Relaxed structures: P6/mmm NbAu2(10-10) on Fm-3m ZrO2(111)

6 cells of NbAu2(10-10) on 7 of ZrO2(111), with [1-219] along [2-31]; the film is strained by +2.2% and +0.4% in the plane and −0.9% along its normal. The learned potential PET-MAD placed the film on the substrate, for up to three pairs of terminations. DFT then relaxed up to 6 Å on each side of the interface, with the rest of the substrate held and the rest of the film rigid, and the same atoms of each slab alone.

The interface (36 Au, 18 Nb, 98 O and 49 Zr atoms), relaxed in r2SCAN+rVV10:
201
Lattice="-1.7963 9.3339 0 -7.1852 -6.2226 0 0 0 44.8" pbc="T T F"
O -7.182 -4.148 6.637
O -5.386 -1.037 6.637
O -1.793 -1.037 6.637
O -7.182 2.074 6.637
O -3.59 2.074 6.637
O -5.386 5.186 6.637
O -1.793 5.186 6.637
Zr -5.391 -3.12 7.431
Zr -7.187 -0.008 7.431
Zr -3.594 -0.008 7.431
Zr -5.391 3.103 7.431
Zr -1.798 3.103 7.431
Zr -3.594 6.214 7.431
Zr -1.798 9.326 7.431
O -7.183 -2.076 8.171
O -3.591 -2.076 8.171
O -5.387 1.035 8.171
O -1.794 1.035 8.171
O -7.183 4.146 8.171
O -3.591 4.146 8.171
O -1.794 7.258 8.171
O -5.388 -3.113 9.579
O -7.184 -0.002 9.579
O -3.592 -0.002 9.579
O -5.388 3.109 9.579
O -1.796 3.109 9.579
O -3.592 6.221 9.579
O -1.796 9.332 9.579
Zr -7.19 -2.076 10.325
Zr -3.597 -2.076 10.325
Zr -5.393 1.035 10.325
Zr -1.801 1.035 10.325
Zr -7.19 4.146 10.325
Zr -3.597 4.146 10.325
Zr -1.801 7.257 10.325
O -7.184 -4.15 11.053
O -5.388 -1.039 11.053
O -1.796 -1.039 11.053
O -7.184 2.073 11.053
O -3.592 2.072 11.053
O -5.388 5.184 11.053
O -1.796 5.184 11.053
O -7.185 -2.074 12.523
O -3.593 -2.074 12.523
O -5.389 1.037 12.523
O -1.796 1.037 12.523
O -7.185 4.148 12.523
O -3.593 4.148 12.523
O -1.796 7.26 12.523
Zr -7.185 -4.148 13.257
Zr -5.389 -1.037 13.257
Zr -1.796 -1.037 13.257
Zr -7.185 2.074 13.257
Zr -3.593 2.074 13.257
Zr -5.389 5.186 13.257
Zr -1.796 5.186 13.257
O -5.389 -3.111 13.99
O -7.185 0 13.99
O -3.593 0 13.99
O 0 0 13.99
O -5.389 3.111 13.99
O -1.796 3.111 13.99
O -3.593 6.223 13.99
O -7.185 -4.148 15.457
O -5.389 -1.037 15.457
O -1.796 -1.037 15.457
O -7.185 2.074 15.457
O -3.593 2.074 15.457
O -5.389 5.186 15.457
O -1.796 5.186 15.457
Zr -5.389 -3.111 16.19
Zr -7.185 0 16.19
Zr -3.593 0 16.19
Zr 0 0 16.19
Zr -5.389 3.111 16.19
Zr -1.796 3.111 16.19
Zr -3.593 6.223 16.19
O -7.185 -2.074 16.923
O -3.593 -2.074 16.923
O -5.389 1.037 16.923
O -1.796 1.037 16.923
O -7.185 4.148 16.923
O -3.593 4.148 16.923
O -1.796 7.26 16.923
O -5.389 -3.111 18.39
O -7.185 0 18.39
O -3.593 0 18.39
O 0 0 18.39
O -5.389 3.111 18.39
O -1.796 3.111 18.39
O -3.593 6.223 18.39
Zr -7.185 -2.074 19.123
Zr -3.593 -2.074 19.123
Zr -5.389 1.037 19.123
Zr -1.796 1.037 19.123
Zr -7.185 4.148 19.123
Zr -3.593 4.148 19.123
Zr -1.796 7.26 19.123
O -7.185 -4.148 19.857
O -5.389 -1.037 19.857
O -1.796 -1.037 19.857
O -7.185 2.074 19.857
O -3.593 2.074 19.857
O -5.389 5.186 19.857
O -1.796 5.186 19.857
O -7.172 4.161 21.245
O -3.706 -2.11 21.344
O -5.287 1.001 21.326
O -1.86 1.075 21.28
O -1.855 7.191 21.319
O -7.079 -2.059 21.368
O -3.554 4.182 21.488
Zr -7.119 -4.216 22.004
Zr -1.805 -1.008 22.01
Zr -5.314 -0.941 22.03
Zr -7.301 2.152 22.032
Zr -1.697 5.144 22.028
Zr -3.569 2.082 22.094
Zr -5.359 5.192 22.297
O -0.067 0.026 22.672
O -7.146 0.095 22.754
O -5.573 3.031 22.777
O -1.605 3.067 22.785
O -3.496 -0.028 22.912
O -3.788 6.534 22.988
O -5.412 -3.558 23.143
O -1.892 5.245 24.088
O -5.465 -1.226 24.158
O -3.611 2.342 24.159
O -7.415 2.133 24.312
O -4.757 4.778 24.331
O -7.46 -4.334 24.828
O -1.635 -0.959 24.823
Zr -7.117 0 24.846
Zr -5.539 2.947 24.938
Zr -1.887 3.165 24.885
Zr -3.677 -0.274 25.129
Zr -3.522 6.209 25.143
Zr -5.753 -3.029 25.302
O -5.385 0.949 25.403
Zr -8.866 3.048 25.495
O -3.703 -2.388 25.609
O -6.979 4.323 25.73
O -7.4 -1.816 25.806
O -1.526 6.906 26.128
O -2.678 1.292 26.282
O -2.842 4.301 26.296
Nb -4.055 -2.336 27.721
Nb -1.427 5.268 27.688
Nb -6.845 4.287 27.774
Nb -7.761 1.618 27.888
Nb -2.528 2.755 27.884
Nb -3.208 0.194 27.973
Au -6.878 -2.978 28.695
Au -0.535 0.661 28.698
Au -5.938 -0.404 28.78
Au -5.131 2.245 28.759
Au -3.263 7.399 28.79
Au -4.223 4.847 28.879
Au -4.693 -3.71 30.28
Au -3.723 -1.15 30.335
Au -8.217 0.373 30.303
Au -2.818 1.476 30.349
Au -7.34 3 30.312
Au -1.907 4.043 30.28
Nb -1.034 -0.61 31.538
Nb -5.541 0.92 31.545
Nb -7.324 -4.255 31.557
Nb -6.439 -1.655 31.555
Nb -4.638 3.537 31.559
Nb -3.747 6.119 31.56
Au -4.639 -3.731 32.97
Au -3.74 -1.138 32.97
Au -8.231 0.418 32.97
Au -2.842 1.455 32.97
Au -7.333 3.011 32.97
Au -1.944 4.048 32.97
Au -6.884 -2.954 34.21
Au -5.986 -0.361 34.21
Au -0.597 0.676 34.21
Au -5.088 2.232 34.21
Au -4.19 4.825 34.21
Au -3.292 7.418 34.21
Nb -4.186 -2.436 35.606
Nb -3.288 0.157 35.606
Nb -7.778 1.713 35.606
Nb -2.389 2.75 35.606
Nb -6.88 4.306 35.606
Nb -1.491 5.343 35.606
Au -6.883 -2.954 36.878
Au -5.985 -0.362 36.878
Au -0.596 0.675 36.878
Au -5.087 2.231 36.878
Au -4.189 4.824 36.878
Au -3.29 7.417 36.878
Au -4.633 -3.713 38.189
Au -3.735 -1.12 38.189
Au -8.226 0.435 38.189
Au -2.837 1.472 38.189
Au -7.328 3.028 38.189
Au -1.939 4.065 38.189

The strained slab of P6/mmm NbAu2(10-10) alone (36 Au and 18 Nb atoms), relaxed in r2SCAN+rVV10:
54
Lattice="-1.7963 9.3339 0 -7.1852 -6.2226 0 0 0 24" pbc="T T F"
Nb -4.228 -2.592 6.795
Nb -3.218 0.323 6.798
Nb -7.821 1.556 6.795
Nb -2.432 2.593 6.795
Nb -6.811 4.472 6.798
Nb -1.422 5.509 6.798
Au -6.901 -2.937 7.67
Au -5.934 -0.368 7.67
Au -0.545 0.669 7.67
Au -5.105 2.248 7.67
Au -4.138 4.817 7.67
Au -3.309 7.434 7.67
Au -3.723 -1.134 9.239
Au -7.316 3.014 9.239
Au -1.927 4.051 9.239
Au -4.621 -3.727 9.273
Au -8.214 0.422 9.273
Au -2.825 1.459 9.273
Nb -7.316 -4.245 10.494
Nb -6.418 -1.653 10.494
Nb -1.029 -0.616 10.494
Nb -5.52 0.94 10.494
Nb -4.622 3.533 10.494
Nb -3.723 6.126 10.494
Au -4.622 -3.727 11.914
Au -3.724 -1.134 11.914
Au -8.214 0.422 11.914
Au -2.825 1.459 11.914
Au -7.316 3.014 11.914
Au -1.927 4.051 11.914
Au -6.867 -2.95 13.153
Au -5.969 -0.357 13.153
Au -0.58 0.68 13.153
Au -5.071 2.236 13.153
Au -4.173 4.828 13.153
Au -3.275 7.421 13.153
Nb -4.169 -2.432 14.55
Nb -3.271 0.161 14.55
Nb -7.761 1.716 14.55
Nb -2.373 2.754 14.55
Nb -6.863 4.309 14.55
Nb -1.474 5.346 14.55
Au -6.866 -2.951 15.822
Au -5.968 -0.358 15.822
Au -0.579 0.679 15.822
Au -5.07 2.235 15.822
Au -4.172 4.827 15.822
Au -3.273 7.42 15.822
Au -4.616 -3.71 17.133
Au -3.718 -1.117 17.133
Au -8.209 0.439 17.133
Au -2.82 1.476 17.133
Au -7.311 3.032 17.133
Au -1.922 4.069 17.133

The interface (36 Au, 18 Nb, 98 O and 49 Zr atoms), relaxed in r2SCAN+rVV10:
201
Lattice="-1.7963 9.3339 0 -7.1852 -6.2226 0 0 0 44.8" pbc="T T F"
O -7.182 -4.148 6.738
O -5.386 -1.037 6.738
O -1.793 -1.037 6.738
O -7.182 2.074 6.738
O -3.59 2.074 6.738
O -5.386 5.186 6.738
O -1.793 5.186 6.738
Zr -5.391 -3.12 7.532
Zr -7.187 -0.008 7.532
Zr -3.594 -0.008 7.532
Zr -5.391 3.103 7.532
Zr -1.798 3.103 7.532
Zr -3.594 6.214 7.532
Zr -1.798 9.326 7.532
O -7.183 -2.076 8.272
O -3.591 -2.076 8.272
O -5.387 1.035 8.272
O -1.794 1.035 8.272
O -7.183 4.146 8.272
O -3.591 4.146 8.272
O -1.794 7.258 8.272
O -5.388 -3.113 9.679
O -7.184 -0.002 9.679
O -3.592 -0.002 9.679
O -5.388 3.109 9.679
O -1.796 3.109 9.679
O -3.592 6.221 9.679
O -1.796 9.332 9.679
Zr -7.19 -2.076 10.425
Zr -3.597 -2.076 10.425
Zr -5.393 1.035 10.425
Zr -1.801 1.035 10.425
Zr -7.19 4.146 10.425
Zr -3.597 4.146 10.425
Zr -1.801 7.257 10.425
O -7.184 -4.15 11.154
O -5.388 -1.039 11.154
O -1.796 -1.039 11.154
O -7.184 2.073 11.154
O -3.592 2.072 11.154
O -5.388 5.184 11.154
O -1.796 5.184 11.154
O -7.185 -2.074 12.624
O -3.593 -2.074 12.624
O -5.389 1.037 12.624
O -1.796 1.037 12.624
O -7.185 4.148 12.624
O -3.593 4.148 12.624
O -1.796 7.26 12.624
Zr -7.185 -4.148 13.357
Zr -5.389 -1.037 13.357
Zr -1.796 -1.037 13.357
Zr -7.185 2.074 13.357
Zr -3.593 2.074 13.357
Zr -5.389 5.186 13.357
Zr -1.796 5.186 13.357
O -5.389 -3.111 14.091
O -7.185 0 14.091
O -3.593 0 14.091
O 0 0 14.091
O -5.389 3.111 14.091
O -1.796 3.111 14.091
O -3.593 6.223 14.091
O -7.185 -4.148 15.557
O -5.389 -1.037 15.557
O -1.796 -1.037 15.557
O -7.185 2.074 15.557
O -3.593 2.074 15.557
O -5.389 5.186 15.557
O -1.796 5.186 15.557
Zr -5.389 -3.111 16.291
Zr -7.185 0 16.291
Zr -3.593 0 16.291
Zr 0 0 16.291
Zr -5.389 3.111 16.291
Zr -1.796 3.111 16.291
Zr -3.593 6.223 16.291
O -7.185 -2.074 17.024
O -3.593 -2.074 17.024
O -5.389 1.037 17.024
O -1.796 1.037 17.024
O -7.185 4.148 17.024
O -3.593 4.148 17.024
O -1.796 7.26 17.024
O -5.389 -3.111 18.491
O -7.185 0 18.491
O -3.593 0 18.491
O 0 0 18.491
O -5.389 3.111 18.491
O -1.796 3.111 18.491
O -3.593 6.223 18.491
Zr -7.185 -2.074 19.224
Zr -3.593 -2.074 19.224
Zr -5.389 1.037 19.224
Zr -1.796 1.037 19.224
Zr -7.185 4.148 19.224
Zr -3.593 4.148 19.224
Zr -1.796 7.26 19.224
O -7.185 -4.148 19.957
O -5.389 -1.037 19.957
O -1.796 -1.037 19.957
O -7.185 2.074 19.957
O -3.593 2.074 19.957
O -5.389 5.186 19.957
O -1.796 5.186 19.957
O -7.176 -2.076 21.43
O -3.593 -2.074 21.446
O -5.394 1.031 21.432
O -1.794 1.024 21.433
O -7.187 4.148 21.428
O -3.601 4.152 21.418
O -1.797 7.273 21.425
Zr -7.192 -4.149 22.164
Zr -5.396 -1.036 22.167
Zr -1.794 -1.041 22.166
Zr -7.182 2.075 22.161
Zr -3.596 2.076 22.164
Zr -5.383 5.181 22.163
Zr -1.799 5.184 22.157
O -5.399 -3.125 22.913
O -7.206 -0.002 22.901
O -3.603 0.012 22.911
O -8.971 3.118 22.921
O -5.383 3.114 22.896
O -1.809 3.116 22.872
O -3.564 6.21 22.9
O -7.238 -4.116 24.324
O -5.403 -1.042 24.316
O -1.81 -1.049 24.302
O -7.158 2.062 24.313
O -3.57 2.088 24.326
O -1.783 5.137 24.34
O -5.373 5.208 24.31
Zr -5.392 -3.117 25.042
Zr -3.594 -0.027 25.048
Zr -1.814 3.103 25.042
Zr -7.208 0.026 25.059
Zr -8.963 3.089 25.056
Zr -5.392 3.141 25.065
Zr -3.573 6.224 25.067
O -7.204 4.16 25.715
O -1.78 7.257 25.746
O -3.59 -2.065 25.819
O -5.376 1.049 25.794
O -1.816 0.984 25.797
O -3.619 4.166 25.823
O -7.154 -2.083 25.857
Au -7.605 -3.245 28.049
Au -1.42 0.37 28.037
Au -5.64 1.865 28.03
Au -4.669 4.437 28.051
Au -4.2 7.125 28.088
Au -6.634 -0.679 28.162
Au -7.561 3.957 28.524
Au -4.005 -0.176 29.132
Au -8.455 1.474 29.063
Au -2.148 5.125 29.051
Au -4.947 -2.867 29.17
Au -3.017 2.454 29.2
Nb -1.743 -0.917 30.54
Nb -0.588 1.585 30.455
Nb -5.528 3.241 30.452
Nb -7.21 -2.006 30.6
Nb -6.231 0.621 30.585
Nb -4.386 5.768 30.567
Au -4.43 -1.458 31.723
Au -3.537 1.126 31.731
Au -8.026 2.674 31.74
Au -2.65 3.704 31.746
Au -1.753 6.298 31.725
Au -5.315 -4.061 31.76
Au -7.577 -3.284 33.078
Au -6.679 -0.691 33.078
Au -1.29 0.346 33.078
Au -5.781 1.901 33.078
Au -4.883 4.494 33.078
Au -3.985 7.087 33.078
Nb -4.889 -2.771 34.443
Nb -3.991 -0.178 34.443
Nb -8.482 1.378 34.443
Nb -3.093 2.415 34.443
Nb -7.584 3.97 34.443
Nb -2.195 5.008 34.443
Au -7.584 -3.289 35.719
Au -6.686 -0.696 35.719
Au -1.297 0.341 35.719
Au -5.787 1.896 35.719
Au -4.889 4.489 35.719
Au -3.991 7.082 35.719
Au -5.341 -4.07 37.368
Au -4.443 -1.477 37.368
Au -3.544 1.115 37.368
Au -8.035 2.671 37.368
Au -2.646 3.708 37.368
Au -1.748 6.301 37.368
Nb -7.138 -1.994 38.113
Nb -1.749 -0.957 38.113
Nb -6.24 0.598 38.113
Nb -0.851 1.635 38.113
Nb -5.341 3.191 38.113
Nb -4.443 5.784 38.113

The strained slab of P6/mmm NbAu2(10-10) alone (36 Au and 18 Nb atoms), relaxed in r2SCAN+rVV10:
54
Lattice="-1.7963 9.3339 0 -7.1852 -6.2226 0 0 0 23.04" pbc="T T F"
Au -7.651 -3.362 6.521
Au -6.752 -0.77 6.521
Au -1.364 0.268 6.521
Au -5.854 1.823 6.521
Au -4.956 4.416 6.521
Au -4.058 7.008 6.521
Au -4.954 -2.84 7.473
Au -4.056 -0.247 7.474
Au -8.546 1.309 7.472
Au -3.158 2.347 7.474
Au -7.649 3.902 7.473
Au -2.259 4.939 7.473
Nb -7.202 -2.072 8.978
Nb -1.813 -1.035 8.979
Nb -6.304 0.522 8.978
Nb -0.915 1.558 8.979
Nb -5.407 3.113 8.979
Nb -4.507 5.707 8.978
Au -5.405 -4.148 10.14
Au -4.507 -1.555 10.14
Au -3.609 1.037 10.14
Au -8.1 2.593 10.14
Au -2.711 3.63 10.14
Au -1.813 6.223 10.14
Au -7.648 -3.368 11.5
Au -6.75 -0.775 11.5
Au -1.361 0.262 11.5
Au -5.852 1.818 11.5
Au -4.954 4.411 11.5
Au -4.056 7.003 11.5
Nb -4.961 -2.854 12.866
Nb -4.062 -0.262 12.866
Nb -8.553 1.294 12.866
Nb -3.164 2.331 12.866
Nb -7.655 3.887 12.866
Nb -2.266 4.924 12.866
Au -7.655 -3.373 14.142
Au -6.757 -0.78 14.142
Au -1.368 0.257 14.142
Au -5.859 1.813 14.142
Au -4.961 4.405 14.142
Au -4.062 6.998 14.142
Au -5.412 -4.154 15.791
Au -4.514 -1.561 15.791
Au -3.616 1.032 15.791
Au -8.107 2.588 15.791
Au -2.718 3.625 15.791
Au -1.819 6.217 15.791
Nb -7.209 -2.078 16.536
Nb -1.82 -1.041 16.536
Nb -6.311 0.515 16.536
Nb -0.922 1.552 16.536
Nb -5.413 3.107 16.536
Nb -4.515 5.7 16.536

The interface (36 Au, 18 Nb, 98 O and 49 Zr atoms), relaxed in r2SCAN+rVV10:
201
Lattice="-1.7963 9.3339 0 -7.1852 -6.2226 0 0 0 46.08" pbc="T T F"
O -7.182 -4.148 6.899
O -5.386 -1.037 6.899
O -1.793 -1.037 6.899
O -7.182 2.074 6.899
O -3.59 2.074 6.899
O -5.386 5.186 6.899
O -1.793 5.186 6.899
Zr -5.391 -3.12 7.693
Zr -7.187 -0.008 7.693
Zr -3.594 -0.008 7.693
Zr -5.391 3.103 7.693
Zr -1.798 3.103 7.693
Zr -3.594 6.214 7.693
Zr -1.798 9.326 7.693
O -7.183 -2.076 8.433
O -3.591 -2.076 8.433
O -5.387 1.035 8.433
O -1.794 1.035 8.433
O -7.183 4.146 8.433
O -3.591 4.146 8.433
O -1.794 7.258 8.433
O -5.388 -3.113 9.841
O -7.184 -0.002 9.841
O -3.592 -0.002 9.841
O -5.388 3.109 9.841
O -1.796 3.109 9.841
O -3.592 6.221 9.841
O -1.796 9.332 9.841
Zr -7.19 -2.076 10.586
Zr -3.597 -2.076 10.586
Zr -5.393 1.035 10.586
Zr -1.801 1.035 10.586
Zr -7.19 4.146 10.586
Zr -3.597 4.146 10.586
Zr -1.801 7.257 10.586
O -7.184 -4.15 11.315
O -5.388 -1.039 11.315
O -1.796 -1.039 11.315
O -7.184 2.073 11.315
O -3.592 2.072 11.315
O -5.388 5.184 11.315
O -1.796 5.184 11.315
O -7.185 -2.074 12.785
O -3.593 -2.074 12.785
O -5.389 1.037 12.785
O -1.796 1.037 12.785
O -7.185 4.148 12.785
O -3.593 4.148 12.785
O -1.796 7.26 12.785
Zr -7.185 -4.148 13.518
Zr -5.389 -1.037 13.518
Zr -1.796 -1.037 13.518
Zr -7.185 2.074 13.518
Zr -3.593 2.074 13.518
Zr -5.389 5.186 13.518
Zr -1.796 5.186 13.518
O -5.389 -3.111 14.252
O -7.185 0 14.252
O -3.593 0 14.252
O 0 0 14.252
O -5.389 3.111 14.252
O -1.796 3.111 14.252
O -3.593 6.223 14.252
O -7.185 -4.148 15.719
O -5.389 -1.037 15.719
O -1.796 -1.037 15.719
O -7.185 2.074 15.719
O -3.593 2.074 15.719
O -5.389 5.186 15.719
O -1.796 5.186 15.719
Zr -5.389 -3.111 16.452
Zr -7.185 0 16.452
Zr -3.593 0 16.452
Zr 0 0 16.452
Zr -5.389 3.111 16.452
Zr -1.796 3.111 16.452
Zr -3.593 6.223 16.452
O -7.185 -2.074 17.185
O -3.593 -2.074 17.185
O -5.389 1.037 17.185
O -1.796 1.037 17.185
O -7.185 4.148 17.185
O -3.593 4.148 17.185
O -1.796 7.26 17.185
O -5.389 -3.111 18.652
O -7.185 0 18.652
O -3.593 0 18.652
O 0 0 18.652
O -5.389 3.111 18.652
O -1.796 3.111 18.652
O -3.593 6.223 18.652
Zr -7.185 -2.074 19.385
Zr -3.593 -2.074 19.385
Zr -5.389 1.037 19.385
Zr -1.796 1.037 19.385
Zr -7.185 4.148 19.385
Zr -3.593 4.148 19.385
Zr -1.796 7.26 19.385
O -7.185 -4.148 20.119
O -5.389 -1.037 20.119
O -1.796 -1.037 20.119
O -7.185 2.074 20.119
O -3.593 2.074 20.119
O -5.389 5.186 20.119
O -1.796 5.186 20.119
O -7.192 -2.073 21.606
O -3.571 -2.076 21.592
O -5.376 1.034 21.569
O -1.785 1.035 21.61
O -7.194 4.151 21.597
O -3.592 4.152 21.573
O -1.825 7.25 21.603
Zr -7.182 -4.144 22.301
Zr -5.378 -1.015 22.325
Zr -1.809 -1.048 22.332
Zr -7.187 2.065 22.345
Zr -3.589 2.077 22.303
Zr -5.396 5.166 22.338
Zr -1.791 5.188 22.332
O -5.357 -3.097 23.041
O -5.374 3.077 23.039
O -7.167 0.043 23.051
O -3.606 0.005 23.072
O -8.96 3.086 23.074
O -1.833 3.156 23.082
O -3.627 6.162 23.109
O -7.202 -4.121 24.388
O -1.81 -1.065 24.455
O -5.436 -1.038 24.478
O -3.584 2.06 24.479
O -5.47 5.076 24.539
O -1.727 5.265 24.512
O -7.143 2.094 24.571
Zr -5.455 -3.126 25.169
Zr -0.044 0.011 25.205
Zr -5.266 3.028 25.208
Zr -1.745 3.147 25.235
Zr -3.58 6.193 25.228
Zr -7.11 -0.012 25.262
Zr -3.55 0.024 25.257
O -3.63 -2.106 25.889
O -1.768 1.044 25.938
O -3.523 4.135 25.899
O -7.177 -2.116 26.008
O -5.29 0.977 25.989
O -7.487 4.281 26.106
O -1.898 7.354 26.058
Au -6.482 3.606 27.941
Au -5.211 6.245 27.907
Au -7.849 1.041 28.047
Au -4.055 -0.229 28.538
Au -3.404 2.521 28.576
Au -2.456 5.183 28.636
Nb -6.064 1.946 30.027
Nb -7.147 -0.554 30.092
Nb -1.858 0.577 30.073
Nb -0.986 3.158 30.061
Nb -5.082 4.591 30.065
Nb -2.551 -2.048 30.164
Au -6.211 -5.184 30.626
Au -5.321 -2.637 30.782
Au -1.708 7.834 30.974
Au -4.453 -0.069 31.315
Au -3.53 2.566 31.384
Au -2.6 5.215 31.393
Au -1.123 1.759 32.548
Au -5.947 3.405 32.531
Au -7.432 -1.883 32.574
Au -2.106 -0.795 32.603
Au -6.761 0.787 32.576
Au -5.015 5.993 32.57
Nb -5.789 -3.898 33.914
Nb -4.891 -1.305 33.914
Nb -3.993 1.288 33.914
Nb -8.484 2.843 33.914
Nb -3.095 3.88 33.914
Nb -2.197 6.473 33.914
Au -7.588 -1.826 35.251
Au -2.199 -0.789 35.251
Au -6.69 0.767 35.251
Au -1.301 1.804 35.251
Au -5.792 3.359 35.251
Au -4.894 5.952 35.251
Au -6.239 -5.187 36.515
Au -5.341 -2.595 36.515
Au -4.443 -0.002 36.515
Au -3.545 2.591 36.515
Au -2.647 5.184 36.515
Au -1.748 7.776 36.515
Nb -2.655 -2.085 37.881
Nb -7.146 -0.529 37.881
Nb -1.757 0.508 37.881
Nb -6.248 2.064 37.881
Nb -0.859 3.101 37.881
Nb -5.349 4.657 37.881
Au -6.246 -5.199 39.212
Au -5.348 -2.606 39.212
Au -4.45 -0.014 39.212
Au -3.552 2.579 39.212
Au -2.654 5.172 39.212
Au -1.756 7.765 39.212

The strained slab of P6/mmm NbAu2(10-10) alone (36 Au and 18 Nb atoms), relaxed in r2SCAN+rVV10:
54
Lattice="-1.7963 9.3339 0 -7.1852 -6.2226 0 0 0 25.6" pbc="T T F"
Au -5.717 3.3 7.02
Au -6.917 0.616 7.151
Au -4.975 6.147 7.15
Au -3.163 2.425 7.896
Au -2.238 5.267 7.948
Au -4.214 -0.371 7.955
Nb -1.831 0.478 9.41
Nb -6.04 1.98 9.385
Nb -0.914 3.12 9.412
Nb -5.153 4.544 9.385
Nb -2.561 -2.071 9.462
Nb -7.087 -0.644 9.464
Au -6.19 -5.243 10.038
Au -5.289 -2.692 10.238
Au -1.673 7.752 10.234
Au -4.41 -0.084 10.693
Au -3.512 2.543 10.688
Au -2.595 5.161 10.686
Au -7.446 -1.917 11.933
Au -2.046 -0.859 11.933
Au -6.747 0.758 11.912
Au -1.121 1.712 11.884
Au -5.895 3.366 11.891
Au -4.948 5.942 11.912
Nb -5.757 -3.942 13.252
Nb -4.859 -1.349 13.252
Nb -3.96 1.244 13.252
Nb -8.451 2.8 13.252
Nb -3.062 3.837 13.252
Nb -2.164 6.429 13.252
Au -7.556 -1.87 14.589
Au -2.167 -0.833 14.589
Au -6.657 0.723 14.589
Au -1.268 1.76 14.589
Au -5.759 3.316 14.589
Au -4.861 5.908 14.589
Au -6.207 -5.231 15.854
Au -5.309 -2.638 15.854
Au -4.41 -0.046 15.854
Au -3.512 2.547 15.854
Au -2.614 5.14 15.854
Au -1.716 7.733 15.854
Nb -2.622 -2.128 17.219
Nb -7.113 -0.573 17.219
Nb -1.724 0.464 17.219
Nb -6.215 2.02 17.219
Nb -0.826 3.057 17.219
Nb -5.317 4.613 17.219
Au -6.214 -5.243 18.55
Au -5.316 -2.65 18.55
Au -4.418 -0.057 18.55
Au -3.519 2.535 18.55
Au -2.621 5.128 18.55
Au -1.723 7.721 18.55
